Relaxed structures: amorphous Hf83Lu12Al5 oxynitride with 50% N

A learned potential made each cell by melting and quenching, and DFT then relaxed it at 0 K.

A cell of the glass, with its volume free (Al2Hf33Lu5N31O30), relaxed in r2SCAN+rVV10:
101
Lattice="10.9813 0 0 0 10.9813 0 0 0 10.9813" pbc="T T T"
Hf 7.058 6.469 0.077
Hf 3.378 10.275 0.247
Hf 0.111 0.991 0.422
O 7.047 1.579 0.399
O 3.824 3.429 0.393
Hf 9.461 8.76 0.437
Hf 10.372 5.504 0.539
Lu 1.511 7.596 0.59
Hf 8.014 3.283 0.881
N 1.649 5.428 1.288
O 10.675 10.236 1.264
Hf 6.32 10.938 1.547
N 4.05 0.747 1.577
Hf 4.824 4.978 1.614
O 2.755 8.951 1.643
O 9.434 1.757 1.739
O 0.988 2.268 1.655
N 10.482 7.322 1.724
N 7.939 9.493 1.687
Hf 2.931 2.359 1.998
N 9.228 4.647 2.033
O 6.647 6.524 2.073
N 6.473 3.755 2.364
N 5.341 9.406 2.708
O 3.943 6.631 2.784
Al 3.848 8.378 2.909
N 3.749 3.931 3.147
Lu 9.551 10.706 3.115
Hf 7.057 8.382 3.255
N 6.147 1.045 3.439
Hf 10.176 2.94 3.365
Hf 7.577 5.111 3.47
Hf 2.377 5.546 3.55
Hf 10.358 6.179 3.584
O 0.71 4.386 3.657
Hf 4.307 0.025 3.836
O 2.937 1.497 3.872
O 8.516 6.951 4.145
Hf 5.487 3.017 4.236
O 0.562 1.897 4.485
N 3.254 9.216 4.479
N 8.096 9.621 4.469
N 9.047 1.54 4.568
N 9.243 4.43 4.581
N 1.007 7.021 4.601
N 10.817 10.046 4.847
Hf 7.293 0.464 5.086
N 6.358 4.706 5.104
Hf 2.158 2.963 5.236
O 5.949 7.755 5.159
Hf 1.407 8.926 5.4
N 2.601 4.989 5.6
N 5.237 10.761 5.798
N 4.049 2.647 5.927
N 6.69 2.184 6.021
Hf 9.337 9.001 5.987
Hf 10.679 0.935 6.059
Hf 8.331 3.346 6.072
Hf 4.606 8.848 6.093
Lu 7.118 6.376 6.431
Hf 1.493 6.219 6.802
Lu 4.347 4.611 6.935
N 8.958 10.687 6.913
O 1.142 2.519 6.982
O 2.798 8.11 7.043
Hf 5.156 1.431 7.106
N 0.252 8.102 7.168
N 1.31 10.811 7.28
N 9.527 2.291 7.377
O 8.543 7.662 7.381
N 10.811 5.341 7.59
O 7.962 4.596 7.673
N 5.68 6.026 7.993
O 5.165 8.926 8.037
O 5.398 3.254 8.446
O 2.901 5.697 8.371
Hf 1.428 9.212 8.53
O 6.66 0.738 8.59
Hf 8.708 0.739 8.574
Hf 1.907 1.333 8.617
Hf 10.616 3.565 8.58
Hf 10.076 7.014 8.587
O 3.844 1.173 8.726
Al 6.569 4.559 8.775
Hf 4.352 7.146 9.13
Hf 6.479 9.71 9.331
O 1.493 3.216 9.516
O 10.381 1.373 9.6
O 8.471 9.985 9.807
O 0.017 8.615 9.903
O 2.889 8.571 9.869
O 0.717 6.111 9.973
O 6.098 7.897 10.162
N 1.743 0.159 10.327
Lu 5.234 1.981 10.279
O 9.637 3.883 10.369
Hf 2.467 4.87 10.427
N 8.944 6.842 10.463
N 6.777 4.494 10.62
N 5.346 10.541 10.688
N 4.166 6.054 10.849

A cell of the glass, with its volume free (Al2Hf34Lu5N31O32), relaxed in r2SCAN+rVV10:
104
Lattice="10.9914 0 0 0 10.9914 0 0 0 10.9914" pbc="T T T"
N 3.267 10.11 0.011
O 6.691 5.168 0.094
Hf 9.632 0.282 0.169
Al 5.019 9.373 0.209
Hf 10.464 8.033 0.266
N 9.298 6.298 0.448
N 8.652 9.149 0.403
O 1.642 7.795 0.453
O 7.859 2.522 0.635
O 5.542 7.709 0.583
N 5.582 0.087 0.767
Hf 1.211 2.907 0.802
Hf 9.046 4.161 1.008
Hf 7.431 6.818 1.304
Hf 3.836 1.415 1.367
Hf 1.639 9.953 1.369
N 1.655 0.986 1.522
Hf 3.643 6.801 1.63
N 5.507 2.709 1.702
N 10.758 3.681 2.043
N 8.866 0.445 2.098
Hf 6.858 0.972 2.131
O 2.712 3.274 2.189
N 10.848 8.858 2.163
N 7.9 5.042 2.508
N 4.832 5.605 2.746
Hf 9.034 9.412 2.735
O 2.049 6.067 2.757
O 4.389 8.367 2.82
Hf 6.151 4.035 3.107
Al 0.656 4.901 3.097
N 7.796 7.714 3.153
O 3.806 0.89 3.346
O 2.16 9.679 3.346
Lu 1.769 1.792 3.676
O 7.253 2.339 3.766
O 10.652 6.162 3.881
O 10.831 1.006 3.958
Hf 3.351 4.574 3.979
Lu 0.803 8.084 4.028
Hf 4.073 9.98 4.034
N 6.434 10.769 3.976
Hf 9.255 2.154 4.088
Hf 8.56 6.039 4.223
Lu 5.366 7.142 4.447
N 1.414 4.03 4.607
N 4.866 3.303 4.697
N 9.925 9.31 4.889
N 9.528 3.977 4.958
Hf 5.901 1.478 5.224
N 6.879 5.468 5.394
N 3.953 5.745 5.49
O 1.643 0.752 5.58
N 3.874 8.639 5.643
Hf 7.777 9.955 5.631
Hf 10.735 10.981 5.748
O 4.287 0.279 5.777
N 8.863 0.887 5.776
Hf 0.215 5.253 5.849
O 6.462 8.421 5.865
N 1.04 7.156 6.107
N 9.265 6.476 6.347
O 6.862 2.843 6.641
Hf 5.269 4.561 6.579
Hf 8.533 4.123 6.718
Hf 3.001 7.069 6.777
N 6.48 0.024 6.916
Hf 2.897 1.319 6.94
Hf 7.383 7.063 7.095
O 4.054 2.892 7.241
Hf 10.435 8.145 7.197
Hf 4.844 9.64 7.203
O 5.346 6.64 7.511
N 8.475 8.932 7.489
O 0.472 9.979 7.511
O 10.518 4.736 7.723
O 9.343 2.52 7.798
Hf 7.749 1.307 7.866
O 2.688 5.364 7.977
O 1.617 2.336 8.134
O 7.599 5.176 8.148
N 3.44 10.898 8.268
N 2.962 8.1 8.604
Hf 10.932 3.116 8.977
Hf 3.151 3.656 9.03
O 5.117 4.342 9.042
N 10.694 7.401 9.164
Hf 2.009 9.714 9.185
O 6.4 1.827 9.293
Hf 9.182 5.933 9.342
O 8.591 0.214 9.432
O 7.532 7.253 9.362
Hf 7.751 9.288 9.436
N 5.717 9.526 9.352
Hf 4.867 0.535 9.687
Lu 1.807 6.416 9.722
Lu 5.404 6.402 9.655
O 9.395 4.081 10.005
N 1.377 4.157 10.135
N 3.925 2.265 10.432
O 10.771 1.87 10.598
O 0.3 10.06 10.649
Hf 6.027 3.277 10.733
O 3.627 5.902 10.832

A cell of the glass, with its volume free (Al2Hf33Lu4N30O30), relaxed in r2SCAN+rVV10:
99
Lattice="10.9215 0 0 0 10.9215 0 0 0 10.9215" pbc="T T T"
Hf 2.687 8.483 0.02
N 7.517 6.628 0.11
N 4.01 7.025 0.421
N 9.181 9.101 0.386
O 3.304 10.371 1.047
Hf 9.503 2.122 1.062
O 5.952 4.596 1.081
Al 0.456 4.855 1.127
Hf 7.294 10.582 1.116
N 5.67 0.869 1.325
Hf 3.856 4.57 1.268
Hf 5.855 7.04 1.303
Hf 8.019 4.879 1.501
O 2.027 5.355 1.732
O 9.927 5.83 1.762
N 1.653 8.38 1.843
Hf 8.799 7.822 1.969
O 0.217 3.332 2.05
N 6.809 8.714 2.094
O 3.279 2.905 2.28
O 0.824 0.482 2.424
N 8.734 0.686 2.467
N 8.587 3.39 2.685
O 4.504 5.945 2.755
Hf 2.361 10.036 2.775
O 7.268 6.214 2.865
Hf 2.668 6.992 2.866
Hf 4.778 1.536 3.011
Hf 1.496 2.296 3.362
N 9.716 8.735 3.456
Hf 10.188 10.732 3.631
O 3.784 8.58 3.697
N 5.941 2.969 3.774
Hf 7.716 1.913 3.919
Hf 9.908 4.341 4.135
Lu 5.86 5.036 4.135
Lu 5.949 9.005 4.097
N 6.085 0.243 4.214
N 3.056 0.822 4.195
O 1.11 9.618 4.539
N 1.69 6.722 4.607
N 0.875 3.785 4.746
N 0.26 1.292 4.84
Hf 10.808 7.731 4.831
N 9.601 6.085 5.123
O 8.9 0.311 5.33
N 8.654 3.196 5.372
O 7.506 8.326 5.484
O 3.966 5.459 5.642
Hf 1.695 0.233 5.754
Hf 5.091 0.403 5.985
Hf 1.97 4.961 6.014
N 6.726 5.464 6.108
Lu 3.035 7.86 6.078
O 4.607 9.322 6.178
Hf 10.081 2.014 6.536
O 5.497 2.295 6.584
Hf 8.273 6.718 6.576
O 9.998 8.473 6.571
Hf 8.29 9.829 6.601
Hf 7.157 3.45 6.849
O 3.327 0.825 7.05
Al 5.124 5.714 6.992
O 1.754 9.328 7.069
N 6.499 10.563 7.299
N 1.551 6.471 7.387
O 8.301 1.805 7.618
N 0.625 1.007 7.663
O 4.458 7.145 7.74
N 2.408 3.858 7.819
O 10.449 3.556 7.898
O 5.264 4.338 8.048
O 7.14 7.901 7.998
Hf 4.016 2.58 8.163
Hf 0.432 7.911 8.246
Hf 5.388 8.991 8.247
O 7.842 4.471 8.441
O 8.978 10.001 8.564
Hf 2.191 10.725 8.625
N 9.568 6.82 8.663
Hf 7.24 0.707 9.019
Hf 0.997 2.521 9.209
Hf 9.686 4.826 9.231
Hf 2.328 5.452 9.222
N 5.671 1.956 9.449
N 3.751 9.626 9.374
N 2.884 1.507 9.611
O 0.852 9.571 9.639
Hf 8.17 8.061 9.759
Lu 6.239 4.025 9.914
O 1.514 7.203 9.879
N 6.397 9.892 10.055
O 3.837 4.336 10.224
N 0.681 4.541 10.206
Hf 10.066 10.637 10.171
Hf 4.548 0.37 10.575
N 8.395 0.915 10.695
N 0.075 1.493 10.68
O 8.724 3.815 10.823

A cell of the glass, with its volume free (Al2Hf33Lu5N31O30), relaxed in r2SCAN+rVV10:
101
Lattice="11.0443 0 0 0 11.0443 0 0 0 11.0443" pbc="T T T"
N 7.892 2.368 0.013
N 5.951 4.196 0.018
O 5.021 6.845 0.142
O 6.79 9.32 0.192
N 8.093 5.633 0.932
Hf 9.965 6.446 0.909
Hf 0.59 3.336 0.957
O 5.055 1.002 1.236
O 8.881 8.257 1.331
Hf 1.194 9.45 1.276
Hf 4.344 10.184 1.289
O 2.457 3.064 1.433
O 2.923 8.292 1.498
Lu 8.856 0.998 1.576
Lu 6.783 7.57 1.595
Hf 6.773 4.242 2.004
O 10.937 4.969 2.146
N 0.197 7.738 2.118
N 2.51 10.95 2.119
N 10.598 2.238 2.3
O 10.765 10.456 2.275
Hf 3.705 1.927 2.561
N 5.334 8.994 2.632
O 7.764 2.496 2.943
O 5.924 5.879 2.862
O 8.215 10.571 3.035
N 5.118 3.343 3.096
N 2.816 6.11 3.312
Hf 9.604 8.9 3.264
Hf 0.833 0.796 3.423
Hf 0.839 6.265 3.454
Hf 3.828 7.958 3.475
O 8.222 4.911 3.603
N 7.888 7.919 3.69
Hf 9.659 3.521 3.843
O 5.02 0.773 4.08
N 2.383 1.96 4.176
Hf 4.295 4.974 4.15
Lu 6.654 9.837 4.297
Hf 6.422 2.3 4.5
Hf 7.129 6.384 4.645
N 0.027 7.678 4.847
N 0.052 4.748 4.901
O 4.977 6.825 4.867
O 1.328 10.53 4.919
O 10.734 1.86 4.95
O 3.818 9.223 5.006
O 9.708 10.131 5.221
Lu 3.32 0.263 5.443
O 8.462 2.839 5.499
Hf 1.458 3.305 5.487
N 5.977 4.056 5.698
N 3.158 4.469 5.818
N 7.047 0.601 5.878
Hf 9.131 0.865 5.978
O 6.661 8.171 6.054
Hf 0.311 9.24 6.091
N 8.391 5.885 6.316
Hf 10.369 6.28 6.274
Hf 4.618 8.12 6.631
O 2.965 7.047 6.71
Al 4.558 3.608 6.785
N 4.016 1.871 6.884
Hf 7.61 3.997 7.171
O 10.241 8.086 7.422
Hf 5.714 0.83 7.469
N 1.37 3.472 7.492
Hf 2.461 5.428 7.592
N 4.585 10.025 7.624
Hf 7.476 7.272 7.742
O 1.648 8.958 7.676
O 9.711 0.608 7.856
N 1.583 0.494 7.962
N 0.428 5.858 8.04
N 6.502 2.588 8.313
O 4.077 4.407 8.448
N 5.467 7.405 8.404
Hf 2.553 2.09 8.496
N 9.114 3.29 8.525
N 7.237 5.423 8.794
N 7.865 8.882 8.813
Hf 10.951 3.919 8.885
Hf 2.863 10.165 8.91
Hf 0.622 7.743 8.973
O 6.513 0.255 9.325
Hf 8.248 1.448 9.28
Hf 5.877 9.29 9.388
Hf 0.101 0.424 9.46
Hf 5.363 5.573 9.636
O 3.8 1.024 9.656
O 2.406 6.883 9.764
N 0.758 2.337 10.063
O 10.118 7.567 10.244
Hf 8.081 4.326 10.344
N 1.047 9.738 10.252
Lu 5.567 2.098 10.501
N 4.035 9.373 10.453
N 9.378 0.09 10.553
Hf 8.746 9.207 10.554
O 10.415 4.735 10.703
Al 3.5 7.67 10.938

A cell of the glass, with its volume free (Al2Hf34Lu5N31O32), relaxed in r2SCAN+rVV10:
104
Lattice="11.1006 0 0 0 11.1006 0 0 0 11.1006" pbc="T T T"
Hf 5.202 4.955 0.118
O 1.586 6.853 0.313
N 8.511 3.969 0.495
O 9.244 7.238 0.53
O 9.847 1.483 0.604
N 4.561 6.915 0.595
Hf 5.689 10.58 0.796
O 7.791 0.089 0.908
Hf 3.035 2.079 0.897
Lu 10.671 3.467 0.874
Hf 2.972 8.276 0.932
Hf 8.389 9.117 0.886
Hf 0.196 11.09 0.999
O 1.033 9.196 1.396
Hf 11.083 7.31 1.568
O 3.918 3.679 1.794
N 4.471 0.71 1.907
O 0.144 5.307 1.999
O 6.627 9.125 1.955
N 1.684 1.049 2.068
O 6.99 2.451 2.076
O 9.603 8.521 2.448
Hf 8.607 1.105 2.52
Lu 5.444 7.507 2.638
Lu 8.088 4.284 2.695
O 6.56 5.707 2.819
N 3.498 8.76 2.857
N 10.247 11.078 2.865
O 9.836 2.705 3.016
Hf 3.034 10.767 3.277
Hf 5.521 1.62 3.447
O 3.943 6.019 3.402
N 0.809 7.428 3.616
N 7.137 0.423 3.737
Hf 3.35 4.177 3.776
Hf 0.355 1.602 3.864
Hf 10.763 9.334 3.887
N 1.403 3.473 4.047
Hf 0.331 5.438 4.023
O 9.453 5.403 3.963
Hf 2.8 7.4 4.503
N 1.26 10.688 4.49
N 4.226 0.43 4.713
N 4.786 3.158 4.823
O 7.547 3.868 4.878
Lu 5.996 5.55 4.984
O 5.053 7.553 5.047
Hf 7.863 10.652 5.344
N 2.297 5.532 5.426
N 9.451 9.35 5.372
Al 8.877 4.966 5.62
N 11.094 1.96 5.823
O 10.7 5.003 6.068
N 7.879 6.477 6.059
Hf 1.176 3.651 6.22
N 2.731 8.702 6.248
Hf 3.965 1.568 6.402
O 6.481 9.805 6.425
Hf 1.292 10.383 6.476
N 8.034 1.129 6.555
Hf 6.874 2.935 6.612
Hf 4.913 8.56 6.788
Hf 9.062 8.074 7.014
N 5.626 4.7 7.105
Hf 9.707 1.878 7.426
O 2.818 3.13 7.357
N 8.589 3.89 7.419
N 0.018 8.464 7.419
N 2.603 0.418 7.551
N 5.515 1.67 7.703
Hf 1.827 7.573 7.761
O 10.996 0.251 7.895
Hf 3.726 5.024 7.901
Hf 7.174 5.815 7.942
O 6.357 7.678 7.978
O 0.207 3.09 8.183
O 3.913 7.135 8.216
Hf 10.484 5.084 8.272
N 1.516 5.555 8.29
O 8.824 9.594 8.333
Lu 7.032 10.927 8.396
O 4.893 9.752 8.501
N 9.086 6.529 8.599
Hf 1.613 1.872 9.119
Hf 10.769 9.776 9.074
O 8.564 1.438 9.204
O 1.782 8.986 9.251
Hf 3.228 10.472 9.362
Al 5.13 1.964 9.491
N 3.74 4.653 9.86
Hf 5.475 7.881 9.904
N 3.494 1.369 10.055
N 6.609 6 10.079
O 1.072 0.167 10.165
O 6.15 0.671 10.261
N 10.683 4.984 10.27
O 6.053 3.156 10.419
Hf 1.687 5.111 10.353
O 6.948 9.094 10.476
Hf 8.687 5.73 10.561
Hf 7.806 2.075 10.922
N 1.498 3.054 10.858
O 10.008 9.797 10.948
N 4.156 9.519 10.972

A cell of the glass, with its volume free (Al2Hf33Lu5N31O30), relaxed in r2SCAN+rVV10:
101
Lattice="10.8879 0 0 0 10.8879 0 0 0 10.8879" pbc="T T T"
Lu 1.353 6.992 0.035
N 2.196 2.799 0.144
N 8.005 3.881 0.299
N 2.344 10.305 0.314
N 5.443 7.222 0.424
Hf 4.202 9.026 0.365
Hf 4.142 3.536 0.457
Hf 8.993 2.169 0.712
Hf 6.01 0.87 0.761
O 10.735 5.594 0.819
Hf 6.692 5.416 0.872
N 10.793 8.477 1.34
Hf 9.346 10.038 1.317
N 10.777 0.803 1.472
N 2.807 7.931 1.548
Lu 0.945 3.892 1.709
Hf 9.482 6.954 1.778
N 8.006 8.535 1.843
N 7.841 0.734 1.865
N 5.04 4.741 2.092
Hf 1.547 9.386 2.149
O 4.888 10.219 2.149
O 4.853 2.059 2.179
O 9.834 3.155 2.48
Hf 3.89 6.505 2.474
O 2.021 5.488 2.664
O 8.006 5.492 2.666
Hf 6.528 9.274 3.063
O 5.585 7.518 3.201
N 2.062 0.034 3.487
Hf 0.28 1.229 3.589
O 1.484 2.849 3.558
O 10.201 6.67 3.649
Hf 4.039 0.605 3.722
Hf 5.319 3.533 3.77
O 9.758 10.45 3.767
Lu 8.021 1.127 4.039
Hf 7.017 6.372 4.149
Hf 9.177 4.057 4.167
O 1.104 8.52 4.22
O 3.27 7.08 4.299
Hf 1.264 6.351 4.393
N 6.315 10.849 4.352
N 7.224 3.211 4.473
O 7.712 8.21 4.707
O 3.853 2.517 4.761
O 0.152 4.535 5.005
N 5.473 5.233 5.026
N 9.763 2.128 5.111
Lu 9.881 8.558 5.108
Hf 1.96 10.005 5.496
N 3.881 10.523 5.49
Hf 1.958 3.229 5.594
O 2.511 5.144 5.637
O 1.323 1.176 5.693
N 8.297 5.609 5.654
Al 5.637 10.221 5.858
Hf 4.189 6.54 6.031
N 5.475 8.309 6.217
O 0.313 6.91 6.261
Hf 6.851 4.318 6.535
O 0.076 10.043 6.536
O 2.713 8.34 6.667
Hf 10.493 1.318 6.833
Lu 10.117 5.015 6.977
Hf 7.173 7.506 7.007
O 9.021 8.322 7.222
O 0.43 3.134 7.357
N 5.731 0.011 7.582
O 5.933 2.866 7.584
O 5.934 5.943 7.557
O 8.907 0.342 7.731
O 2.921 3.032 7.765
O 3.311 6.027 7.832
Hf 1.533 7.08 7.83
Hf 4.269 9.3 7.851
Hf 4.32 1.558 8.225
N 8.336 4.328 8.27
N 3.039 10.835 8.32
Hf 10.08 9.537 8.502
O 6.691 8.447 8.678
N 0.4 5.531 8.862
Hf 7.291 10.756 8.949
O 0.453 0.273 9.111
Hf 1.67 3.88 9.204
N 0.774 8.406 9.169
Hf 6.844 3.23 9.435
Al 2.023 9.763 9.414
Hf 4.444 6.226 9.543
N 3.474 8.23 9.46
Hf 9.438 4.919 10.039
N 4.958 2.023 10.138
N 7.606 1.453 10.169
N 5.571 4.648 10.218
N 8.816 9.662 10.164
O 10.578 3.071 10.405
N 2.892 5.252 10.472
N 5.916 10.051 10.579
Hf 7.24 8.251 10.664
Hf 1.176 1.046 10.829
N 8.337 6.524 10.806
